Relaxed crystal structures

NaScF4 (P2/c), relaxed in r2SCAN:
{"group": "P2/c", "cell": {"a": 5.145, "b": 5.9, "c": 5.331, "beta": 91.56}, "sites": [["Na", "2f", 0.5, 0.6652, 0.25], ["Sc", "2e", 0, 0.171, 0.25], ["F", "4g", 0.2046, 0.901, 0.4349], ["F", "4g", 0.2507, 0.3778, 0.3988]]}

NaScF4 (C2/c), relaxed in r2SCAN:
{"group": "I2/a", "cell": {"a": 5.16, "b": 10.997, "c": 5.445, "beta": 93.05}, "sites": [["Na", "4e", 0.25, 0.6514, 0], ["Sc", "4e", 0.25, 0.0988, 0], ["F", "8f", 0.9635, 0.0375, 0.2149], ["F", "8f", 0.4817, 0.2103, 0.1789]]}

Na2ScF5 (Cmcm), relaxed in r2SCAN:
{"group": "Cmcm", "cell": {"a": 4.064, "b": 11.245, "c": 10.892}, "sites": [["Sc", "4c", 0, 0.1705, 0.25], ["Na", "8f", 0, 0.14, 0.5601], ["F", "4c", 0, 0.7016, 0.25], ["F", "8f", 0, 0.0459, 0.1234], ["F", "8f", 0, 0.2855, 0.105]]}

NaLiScF5 (Cmc21), relaxed in r2SCAN:
{"group": "Cmc2_1", "cell": {"a": 4.028, "b": 10.434, "c": 10.556}, "sites": [["Sc", "4a", 0, 0.1888, 0.25], ["Na", "4a", 0, 0.1197, 0.5584], ["Li", "4a", 0, 0.1353, 0.9232], ["F", "4a", 0, 0.7207, 0.2639], ["F", "4a", 0, 0.0868, 0.0928], ["F", "4a", 0, 0.0301, 0.3555], ["F", "4a", 0, 0.3399, 0.1345], ["F", "4a", 0, 0.291, 0.4146]]}

Na3Sc2F9 (R32), relaxed in r2SCAN:
{"group": "R32", "cell": {"a": 9.928, "c": 8.913}, "sites": [["Sc", "6c", 0, 0, 0.1678], ["Na", "9e", 0.7301, 0, 0.5], ["F", "9d", 0.1473, 0, 0], ["F", "18f", 0.1681, 0.1738, 0.2794]]}

NaCaScF6 (C2/c), relaxed in r2SCAN:
{"group": "C2/c", "cell": {"a": 5.379, "b": 15.545, "c": 5.28, "beta": 90.23}, "sites": [["Sc", "4e", 0, 0.082, 0.25], ["Na", "4e", 0, 0.4188, 0.25], ["Ca", "4e", 0, 0.75, 0.25], ["F", "8f", 0.2184, -0.0014, 0.454], ["F", "8f", 0.2415, 0.1622, 0.4982], ["F", "8f", 0.2257, 0.1628, 1.0298]]}

NaPbScF6 (C2/c), relaxed in r2SCAN:
{"group": "C2/c", "cell": {"a": 5.509, "b": 16.629, "c": 5.597, "beta": 94.99}, "sites": [["Sc", "4e", 0, 0.0887, 0.25], ["Na", "4e", 0, 0.4288, 0.25], ["Pb", "4e", 0, 0.7499, 0.25], ["F", "8f", 0.222, 0.0097, 0.4077], ["F", "8f", 0.2372, 0.1637, 0.4935], ["F", "8f", 0.229, 0.1476, 0.0312]]}

NaScSnF6 (C2/c), relaxed in r2SCAN:
{"group": "C2/c", "cell": {"a": 5.272, "b": 20.038, "c": 5.354, "beta": 95.44}, "sites": [["Sc", "4e", 0, 0.0918, 0.25], ["Na", "4e", 0, 0.4475, 0.25], ["Sn", "4e", 0, 0.8005, 0.25], ["F", "8f", 0.247, 0.0288, 0.3987], ["F", "8f", 0.2183, 0.1654, 0.4456], ["F", "8f", 0.2011, 0.1188, -0.057]]}
